Relaxed structures: SrSn0.25Ti0.75O3/CaSnO3 on SrTiO3(001)

Each layer is strained to the substrate's lattice, and an alloy is one ordered cell. In a superlattice, the layers' middles were held while the interfaces relaxed.

A superlattice of the two layers (Ca11O72Sn14Sr13Ti10), relaxed in r2SCAN:
120
Lattice="5.524 0 0 0 5.524 0 0.0003 -0.0018 47.8185" pbc="T T T"
Ti 2.704 2.73 0.036
Sn 0.02 5.489 0.034
O 3.89 1.177 0.283
O 4.353 3.863 0.288
Ca 5.476 2.518 1.911
O 2.294 2.895 1.945
Ca 2.814 5.262 1.903
O 0.518 0.165 2.009
O 3.832 1.074 3.532
O 4.439 3.844 3.521
Sn 2.769 2.753 3.971
Sn 5.507 5.519 3.989
O 1.089 1.654 4.403
O 1.662 4.407 4.396
Ca 2.687 0.263 5.963
O 3.32 2.562 5.971
Ca 0.07 3.024 5.971
O 4.962 5.322 5.977
O 1.089 1.664 7.545
O 1.673 4.426 7.545
Sn 0 0 7.974
Sn 2.762 2.762 7.974
O 3.851 1.098 8.404
O 4.435 3.86 8.404
O 0.557 0.194 9.968
Ca 5.46 2.492 9.968
O 2.205 2.956 9.968
Ca 2.826 5.254 9.968
O 3.851 1.098 11.532
O 4.435 3.86 11.532
Sn 0 0 11.961
Sn 2.762 2.762 11.961
O 1.089 1.664 12.391
O 1.673 4.426 12.391
Ca 2.698 0.27 13.955
O 3.319 2.568 13.955
Ca 0.064 3.032 13.955
O 4.967 5.33 13.955
O 1.091 1.664 15.502
O 1.671 4.429 15.524
Sn 5.519 0.008 15.941
Sn 2.762 2.762 15.944
O 3.847 1.099 16.382
O 4.435 3.865 16.381
O 0.542 0.221 17.927
O 2.214 2.933 17.929
Ca 5.459 2.518 17.954
Ca 2.816 5.252 17.955
O 4.417 3.871 19.532
O 3.837 1.096 19.57
Sn 0.013 0.004 19.906
Sn 2.739 2.761 19.933
O 1.682 4.448 20.22
O 1.046 1.707 20.364
O 5.178 5.342 21.931
Sr 2.719 0.18 22.006
O 3.175 2.746 21.986
Ca 0.014 2.975 22.035
O 1.173 1.668 23.688
O 1.601 4.317 23.802
Sn 5.51 0.041 23.936
Ti 2.802 2.8 23.943
O 3.873 1.209 24.147
O 4.316 3.921 24.164
O 2.591 2.761 25.946
O 0.183 0.051 25.977
Sr 0.012 2.735 25.999
Sr 2.767 5.484 26.015
O 4.097 4.197 27.83
O 4.198 1.437 27.85
Ti 2.746 2.728 27.912
Ti 0.01 5.497 27.91
O 1.449 1.32 28.002
O 1.322 4.083 27.978
Sr 5.513 2.75 29.843
Sr 2.771 5.506 29.846
O 5.464 5.521 29.844
O 2.812 2.775 29.885
Sn 0 -0.001 31.887
O 3.862 1.168 31.888
O 1.169 1.661 31.885
Ti 2.762 2.761 31.887
O 4.355 3.861 31.888
O 1.662 4.355 31.885
O 0.003 -0.001 33.931
Sr 2.762 -0.001 33.936
Sr 0 2.761 33.936
O 2.76 2.761 33.894
Ti 0 -0.001 35.87
O 1.472 1.291 35.871
O 4.232 1.47 35.868
Ti 2.762 2.761 35.87
O 1.292 4.052 35.871
O 4.053 4.231 35.868
Sr 2.762 -0.001 37.803
O 5.522 -0.001 37.808
Sr 0 2.761 37.803
O 2.764 2.761 37.846
O 1.166 1.666 39.83
O 1.666 4.362 39.829
Sn 0.003 0.001 39.86
O 3.869 1.177 39.889
Ti 2.749 2.766 39.864
O 4.351 3.87 39.889
Sr 2.758 0.008 41.909
Sr 0.008 2.77 41.91
O 2.678 2.764 41.87
O 0.095 5.52 41.913
O 4.193 1.43 43.754
O 4.091 4.193 43.757
Ti 5.517 0.035 43.854
O 1.415 1.343 43.942
Ti 2.778 2.798 43.86
O 1.341 4.104 43.944
Sr 2.761 0.055 45.754
O 2.962 2.732 45.824
Sr 5.516 2.809 45.759
O 5.317 5.501 45.803
O 1.182 1.639 47.596
O 1.679 4.347 47.596
